Relaxed structures from a DFT study of interstitial Si in LuSi (Cmcm)

They can include metastable forms and reference structures, such as a clean host or a free molecule. Learned potentials proposed many of the starting structures, and made any amorphous part.

A periodic cell (Lu48Si49), relaxed in r2SCAN:
97
Lattice="-8.2702 10.2317 0 8.2702 10.2317 0 8.2702 0 -11.2452" pbc="T T T"
Lu 10.337 3.796 -10.449
Si 6.267 11.017 -10.358
Si 14.408 11.017 -10.358
Lu 6.184 3.687 -10.308
Si 4.13 5.927 -10.31
Si 8.258 5.916 -10.304
Lu 4.142 8.809 -10.311
Lu 8.287 8.786 -10.318
Lu 12.387 8.786 -10.318
Si 10.337 11.037 -10.313
Si 2.067 11.053 -10.327
Lu 6.22 13.918 -10.308
Lu 10.337 13.916 -10.308
Si 4.146 16.147 -10.304
Si 8.274 16.159 -10.31
Lu 8.262 19.041 -10.311
Si 4.128 4.32 -8.434
Si 8.254 4.283 -8.434
Lu 10.337 6.548 -8.434
Lu 2.067 6.573 -8.434
Lu 6.189 6.567 -8.434
Si 6.252 9.405 -8.434
Si 10.337 9.432 -8.434
Si 2.067 9.475 -8.434
Lu -0.291 11.612 -8.434
Lu 4.427 11.611 -8.434
Lu 8.278 11.665 -8.434
Lu 12.397 11.665 -8.434
Si 2.068 12.474 -8.434
Si 4.149 14.513 -8.434
Si 8.276 14.552 -8.434
Lu 6.215 16.799 -8.434
Si 6.153 19.637 -8.434
Lu 2.067 3.684 -6.56
Lu 6.184 3.687 -6.561
Si 4.13 5.927 -6.558
Si 8.258 5.916 -6.565
Lu -0.008 8.809 -6.557
Lu 4.142 8.809 -6.557
Lu 8.287 8.786 -6.551
Si 10.337 11.037 -6.556
Lu 6.22 13.918 -6.561
Si 4.146 16.147 -6.565
Si 8.274 16.159 -6.559
Lu 4.117 19.018 -6.551
Si -2.133 11.017 -6.511
Si 6.267 11.017 -6.51
Si 2.067 11.053 -6.542
Lu 2.066 14.028 -6.419
Lu 4.116 1.437 -4.663
Si 0.003 4.313 -4.685
Si 4.131 4.313 -4.685
Lu 2.067 6.543 -4.684
Lu 6.196 6.552 -4.682
Si -2.079 9.413 -4.671
Si 2.067 9.38 -4.664
Si 6.214 9.412 -4.671
Si 10.337 9.434 -4.683
Lu -0.014 11.667 -4.687
Lu 4.148 11.667 -4.687
Lu 8.289 11.669 -4.663
Si -0.031 14.554 -4.666
Si 4.165 14.554 -4.666
Lu 2.067 16.791 -4.677
Lu 6.209 16.783 -4.683
Si 2.067 0.792 -2.795
Lu 2.067 3.677 -2.812
Si -0.004 5.923 -2.816
Si 4.138 5.923 -2.816
Lu -4.136 8.789 -2.809
Lu 0 8.788 -2.814
Lu 4.134 8.789 -2.814
Lu 8.271 8.789 -2.809
Si -2.068 11.025 -2.812
Si 2.067 11.024 -2.828
Si 6.202 11.025 -2.812
Lu -2.068 13.905 -2.812
Lu 2.067 13.909 -2.811
Lu 6.202 13.905 -2.812
Si -0.004 16.155 -2.808
Si 4.138 16.155 -2.808
Si -0.031 4.322 -0.957
Si 4.165 4.322 -0.957
Si -6.203 9.38 -0.96
Si -2.056 9.412 -0.953
Si 6.191 9.413 -0.952
Lu 0.019 11.669 -0.961
Lu 4.116 11.669 -0.961
Lu -0.014 1.435 -0.936
Lu -2.075 6.552 -0.941
Lu 2.067 6.56 -0.946
Si 2.067 9.434 -0.94
Lu -4.122 11.667 -0.936
Si 0.003 14.545 -0.939
Si 4.131 14.545 -0.939
Lu -2.062 16.784 -0.941
Lu 2.067 16.775 -0.939

A periodic cell (Lu48Si49), relaxed in r2SCAN:
97
Lattice="-8.2702 10.2317 0 8.2702 10.2317 0 8.2702 0 -11.2452" pbc="T T T"
Lu 10.337 3.661 -10.314
Lu 4.119 8.806 -10.28
Lu 8.285 8.806 -10.28
Lu 12.403 8.796 -10.319
Si 2.067 11.03 -10.312
Si 10.337 11.03 -10.312
Si 14.472 11.026 -10.311
Si 6.202 11.061 -10.292
Lu 6.202 13.918 -10.327
Lu 10.338 13.893 -10.314
Si 4.125 16.149 -10.325
Si 8.28 16.149 -10.325
Lu 8.272 19.028 -10.319
Lu 6.202 3.642 -10.242
Si 4.052 5.874 -10.218
Si 8.352 5.874 -10.218
Si 4.12 14.512 -8.482
Si 8.285 14.512 -8.482
Lu 6.202 16.763 -8.487
Si 4.12 4.28 -8.385
Si 8.285 4.28 -8.385
Lu 6.202 6.531 -8.38
Lu 2.067 6.554 -8.434
Lu 10.337 6.554 -8.434
Si 2.067 9.43 -8.434
Si 6.202 9.413 -8.424
Si 10.337 9.43 -8.434
Lu 0.004 11.658 -8.437
Lu 4.13 11.658 -8.43
Lu 8.274 11.658 -8.43
Lu 12.4 11.658 -8.437
Si 6.202 19.644 -8.443
Lu 2.067 3.661 -6.553
Lu 0.015 8.806 -6.587
Si 2.067 11.03 -6.555
Si 6.202 11.026 -6.556
Si 10.337 11.03 -6.555
Si -2.068 11.061 -6.575
Lu 2.068 13.893 -6.553
Lu 6.202 13.874 -6.625
Si 4.052 16.106 -6.649
Si 8.353 16.106 -6.649
Lu 4.119 19.037 -6.587
Lu 6.202 3.686 -6.54
Si 4.125 5.918 -6.542
Si 8.28 5.918 -6.542
Lu 4.133 8.796 -6.548
Lu 8.272 8.796 -6.548
Lu 6.202 16.796 -5.213
Si -2.068 9.451 -4.76
Lu 4.136 1.44 -4.694
Si -0.013 4.321 -4.727
Si 4.128 4.312 -4.672
Lu 2.057 6.559 -4.691
Lu 6.202 6.556 -4.675
Si 2.067 9.431 -4.686
Si 6.202 9.443 -4.675
Si 10.337 9.431 -4.686
Lu -0.002 11.672 -4.694
Lu 4.139 11.681 -4.683
Lu 8.266 11.681 -4.683
Si 0.006 14.544 -4.672
Si 4.147 14.553 -4.727
Lu 2.077 16.791 -4.691
Si 2.065 0.815 -2.811
Lu 2.038 3.686 -2.811
Si -0.014 5.948 -2.811
Si 4.117 5.922 -2.811
Si -2.068 7.048 -2.811
Lu -4.142 8.836 -2.811
Lu 0.006 8.836 -2.811
Lu 4.133 8.806 -2.811
Lu 8.271 8.806 -2.811
Si -2.068 11.001 -2.811
Si 2.069 11.046 -2.811
Si 6.202 11.08 -2.811
Lu -2.068 13.898 -2.811
Lu 2.096 13.917 -2.811
Lu 6.202 14.031 -2.811
Si 0.017 16.154 -2.811
Si 4.148 16.18 -2.811
Lu -0.005 1.45 -0.939
Si -0.013 4.321 -0.895
Si 4.128 4.312 -0.95
Lu 2.057 6.559 -0.931
Si -6.203 9.43 -0.936
Si 2.067 9.43 -0.936
Si 6.202 9.443 -0.947
Si -2.068 9.45 -0.862
Lu -4.135 11.672 -0.928
Lu -0.002 11.672 -0.928
Lu 4.139 11.681 -0.939
Si 0.006 14.544 -0.95
Si 4.147 14.552 -0.894
Lu -2.068 16.788 -0.947
Lu 2.077 16.791 -0.931
Lu -2.068 6.564 -0.409

A periodic cell (Lu48Si49), relaxed in r2SCAN:
97
Lattice="-8.2702 10.2317 0 8.2702 10.2317 0 8.2702 0 -11.2452" pbc="T T T"
Lu 6.239 3.683 -10.309
Lu 10.337 4.385 -10.309
Si 4.138 5.835 -10.309
Si 8.174 6.065 -10.309
Lu 4.226 8.624 -10.309
Lu 8.249 8.85 -10.309
Lu 12.426 8.85 -10.309
Si 2.069 10.2 -10.309
Si 6.158 11.033 -10.309
Si 14.517 11.032 -10.309
Si 10.338 11.054 -10.309
Si 2.066 12.293 -10.31
Lu 6.166 13.915 -10.309
Lu 10.337 13.876 -10.309
Si 8.267 16.067 -10.309
Si 4.23 16.297 -10.309
Lu 8.179 18.856 -10.309
Lu 0.075 11.644 -8.473
Lu 4.058 11.644 -8.474
Si 4.153 4.269 -8.428
Si 8.255 4.403 -8.417
Lu 2.067 6.419 -8.422
Lu 6.17 6.563 -8.408
Si 6.184 9.434 -8.425
Si 10.337 9.473 -8.438
Lu 8.251 11.66 -8.438
Lu 12.424 11.66 -8.438
Si 8.252 14.501 -8.428
Si 4.149 14.634 -8.418
Lu 6.235 16.795 -8.409
Si 6.221 19.665 -8.425
Lu 10.338 6.673 -8.345
Si 2.066 9.161 -8.287
Lu 6.218 3.674 -6.571
Lu 8.256 8.812 -6.562
Si -2.042 11.044 -6.569
Si 2.067 10.98 -6.554
Si 6.177 11.044 -6.569
Si 10.338 11.048 -6.561
Lu 2.067 13.925 -6.586
Lu 6.186 13.905 -6.571
Lu 4.149 19.044 -6.562
Lu 2.067 3.664 -6.55
Si 4.135 5.891 -6.549
Si 8.254 5.939 -6.539
Lu -0.026 8.759 -6.509
Lu 4.161 8.759 -6.509
Si 8.27 16.123 -6.549
Si 4.151 16.171 -6.54
Lu 4.135 1.432 -4.695
Si 0 4.299 -4.678
Si 4.135 4.299 -4.678
Lu 2.067 6.541 -4.681
Lu 6.202 6.551 -4.686
Si -2.068 9.439 -4.686
Si 2.067 9.417 -4.666
Si 6.202 9.439 -4.687
Si 10.337 9.417 -4.707
Lu -0.001 11.663 -4.679
Lu 4.135 11.664 -4.678
Lu 8.27 11.663 -4.695
Si 0 14.53 -4.695
Si 4.135 14.53 -4.695
Lu 2.067 16.773 -4.692
Lu 6.202 16.782 -4.687
Lu -4.109 8.759 -2.864
Lu 8.244 8.758 -2.864
Si 2.067 0.748 -2.819
Lu 2.067 3.693 -2.787
Si -0.017 5.939 -2.834
Si 4.151 5.939 -2.834
Lu -0.014 8.812 -2.811
Lu 4.149 8.812 -2.811
Si -2.093 11.044 -2.804
Si 2.067 11.048 -2.812
Si 6.228 11.044 -2.804
Lu -2.084 13.905 -2.802
Lu 2.067 13.896 -2.823
Lu 6.218 13.905 -2.802
Si 0 16.123 -2.825
Si 4.135 16.123 -2.824
Si -6.203 9.16 -1.086
Si -0.015 4.403 -0.956
Si 4.149 4.402 -0.955
Lu -2.1 6.563 -0.965
Lu 2.067 6.673 -1.028
Lu 2.067 16.65 -0.951
Lu -2.036 16.795 -0.965
Lu 0.076 1.412 -0.901
Si -2.086 9.434 -0.948
Si 6.221 9.433 -0.948
Si 2.067 9.473 -0.935
Lu -4.212 11.643 -0.9
Lu -0.019 11.66 -0.935
Lu 4.154 11.66 -0.935
Si -0.018 14.501 -0.945
Si 4.153 14.501 -0.945

A periodic cell (Lu48Si49), relaxed in r2SCAN:
97
Lattice="-8.2702 10.2317 0 8.2702 10.2317 0 8.2702 0 -11.2452" pbc="T T T"
Lu 4.152 8.772 -10.372
Lu 8.236 19.003 -10.372
Lu 6.21 3.686 -10.31
Lu 10.329 3.706 -10.294
Si 4.126 5.904 -10.332
Si 8.245 5.952 -10.342
Si 12.413 5.952 -10.341
Lu 8.247 8.826 -10.319
Lu 12.411 8.826 -10.319
Si 2.059 10.992 -10.325
Si 6.168 11.057 -10.312
Si 10.329 11.061 -10.32
Si 14.49 11.057 -10.312
Lu 6.178 13.918 -10.31
Lu 10.329 13.909 -10.332
Si 8.262 16.136 -10.332
Si 2.059 9.172 -8.593
Si 4.144 4.282 -8.453
Si 8.247 4.416 -8.464
Lu 2.059 6.431 -8.459
Lu 6.161 6.576 -8.472
Lu 10.329 6.687 -8.537
Si 6.175 9.447 -8.456
Si 8.243 14.514 -8.453
Si 4.141 14.648 -8.464
Lu 6.227 16.808 -8.473
Si 6.213 19.678 -8.456
Si 10.329 9.487 -8.443
Lu 0.068 11.657 -8.407
Lu 4.049 11.657 -8.406
Lu 8.242 11.673 -8.443
Lu 12.416 11.673 -8.443
Lu 2.059 3.658 -6.571
Lu 6.231 3.696 -6.572
Si 4.129 5.848 -6.572
Si 8.166 6.079 -6.572
Lu -0.1 8.638 -6.571
Lu 4.218 8.637 -6.571
Lu 8.241 8.863 -6.572
Si 2.059 10.213 -6.572
Si -2.032 11.046 -6.572
Si 6.15 11.045 -6.571
Si 10.329 11.068 -6.572
Si 2.058 12.306 -6.566
Lu 6.157 13.928 -6.572
Lu 2.059 14.63 -6.574
Si 8.258 16.08 -6.572
Si 4.222 16.31 -6.572
Lu 4.147 19.095 -6.572
Lu 4.146 1.442 -4.7
Si 4.144 4.282 -4.691
Lu 2.059 6.432 -4.684
Lu 6.162 6.576 -4.671
Si -2.058 9.447 -4.687
Si 6.176 9.447 -4.687
Si 10.329 9.486 -4.701
Lu 0.066 11.657 -4.734
Lu 4.051 11.657 -4.734
Lu 8.242 11.674 -4.7
Si 8.243 14.514 -4.691
Si -0.023 14.648 -4.68
Si 4.141 14.648 -4.681
Lu 6.226 16.808 -4.671
Lu 2.059 16.918 -4.608
Si 2.059 9.175 -4.55
Si 2.059 0.829 -2.824
Lu 2.059 3.677 -2.812
Si -0.009 5.904 -2.811
Si 4.126 5.904 -2.811
Lu -4.13 8.825 -2.824
Lu -0.035 8.772 -2.772
Lu 4.153 8.772 -2.772
Lu 8.248 8.825 -2.824
Si 2.059 10.993 -2.816
Si -2.051 11.057 -2.831
Si 6.169 11.057 -2.831
Lu -2.06 13.918 -2.833
Lu 2.059 13.937 -2.849
Lu 6.178 13.918 -2.833
Si -0.025 16.184 -2.802
Si 4.142 16.184 -2.802
Lu -0.009 1.445 -0.957
Si -6.211 9.43 -0.97
Lu -4.144 11.677 -0.957
Si -0.009 14.544 -0.958
Si 4.126 14.543 -0.958
Lu 2.059 16.786 -0.954
Si -0.009 4.312 -0.941
Si 4.126 4.312 -0.941
Lu -2.077 6.564 -0.949
Lu 2.059 6.554 -0.944
Si 2.059 9.429 -0.929
Si -2.077 9.452 -0.949
Si 6.194 9.452 -0.949
Lu -0.01 11.677 -0.941
Lu 4.127 11.677 -0.941
Lu -2.076 16.795 -0.949

A periodic cell (Lu48Si49), relaxed in r2SCAN:
97
Lattice="-8.2702 10.2317 0 8.2702 10.2317 0 8.2702 0 -11.2452" pbc="T T T"
Lu 6.198 3.663 -10.303
Lu 10.34 3.671 -10.309
Si 4.1 5.9 -10.292
Si 8.296 5.9 -10.292
Lu 4.117 8.787 -10.313
Lu 8.28 8.787 -10.313
Lu 12.42 8.785 -10.289
Si 2.052 11.041 -10.297
Si 10.345 11.041 -10.297
Si 14.469 11.02 -10.31
Si 6.198 11.074 -10.29
Lu 6.198 13.911 -10.311
Lu 10.327 13.902 -10.309
Si 4.134 16.141 -10.311
Si 8.263 16.141 -10.311
Lu 8.247 19.017 -10.289
Si 6.198 9.43 -8.454
Si 4.127 4.299 -8.434
Si 8.27 4.299 -8.434
Lu 2.063 6.549 -8.438
Lu 6.198 6.545 -8.437
Lu 10.333 6.549 -8.438
Si 2.063 9.429 -8.438
Si 10.333 9.429 -8.438
Lu -0.005 11.665 -8.435
Lu 4.131 11.665 -8.44
Lu 8.265 11.665 -8.44
Lu 12.402 11.666 -8.435
Si 4.127 14.531 -8.442
Si 8.27 14.531 -8.442
Lu 6.198 16.776 -8.438
Si 6.198 19.662 -8.421
Lu 2.07 3.671 -6.567
Lu 6.198 3.679 -6.565
Si 4.134 5.909 -6.565
Si 8.263 5.909 -6.565
Lu 0.009 8.787 -6.562
Lu 4.15 8.785 -6.587
Lu 8.247 8.785 -6.587
Si 2.075 11.041 -6.578
Si 6.198 11.02 -6.566
Si 10.322 11.041 -6.578
Si -2.072 11.074 -6.586
Lu 2.057 13.902 -6.567
Lu 6.198 13.894 -6.572
Si 4.1 16.132 -6.583
Si 8.296 16.131 -6.583
Lu 4.117 19.019 -6.562
Lu 6.198 16.658 -4.83
Lu 4.123 1.414 -4.692
Si 0.007 4.307 -4.685
Si 4.135 4.295 -4.691
Lu 2.081 6.536 -4.689
Lu 6.198 6.538 -4.689
Si -2.072 9.401 -4.707
Si 2.128 9.437 -4.739
Si 6.198 9.417 -4.694
Si 10.269 9.437 -4.739
Lu 0.003 11.645 -4.692
Lu 4.148 11.668 -4.698
Lu 8.248 11.668 -4.698
Si -0.009 14.527 -4.691
Si 4.119 14.538 -4.685
Lu 2.046 16.767 -4.689
Si 2.014 0.817 -2.815
Lu 2.076 3.655 -2.815
Si 0.01 5.941 -2.815
Si 4.137 5.902 -2.815
Si -2.071 7.979 -2.815
Lu -4.43 8.842 -2.815
Lu 0.287 8.843 -2.815
Lu 4.139 8.789 -2.815
Lu 8.258 8.789 -2.815
Si -2.072 10.98 -2.815
Si 2.113 11.049 -2.815
Si 6.198 11.022 -2.815
Lu -2.072 13.882 -2.815
Lu 2.05 13.887 -2.815
Lu 6.198 13.906 -2.815
Si -0.011 16.134 -2.815
Si 4.115 16.171 -2.815
Lu -0.022 1.436 -0.932
Si 0.007 4.307 -0.946
Si 4.135 4.295 -0.94
Lu 2.081 6.536 -0.942
Si -6.272 9.437 -0.891
Si -2.072 9.401 -0.923
Si 2.128 9.437 -0.891
Si 6.198 9.417 -0.937
Lu -4.147 11.645 -0.938
Lu 0.003 11.645 -0.938
Lu 4.148 11.668 -0.932
Si -0.009 14.527 -0.94
Si 4.119 14.538 -0.946
Lu -2.072 16.77 -0.941
Lu 2.046 16.767 -0.942
Lu -2.072 6.426 -0.8
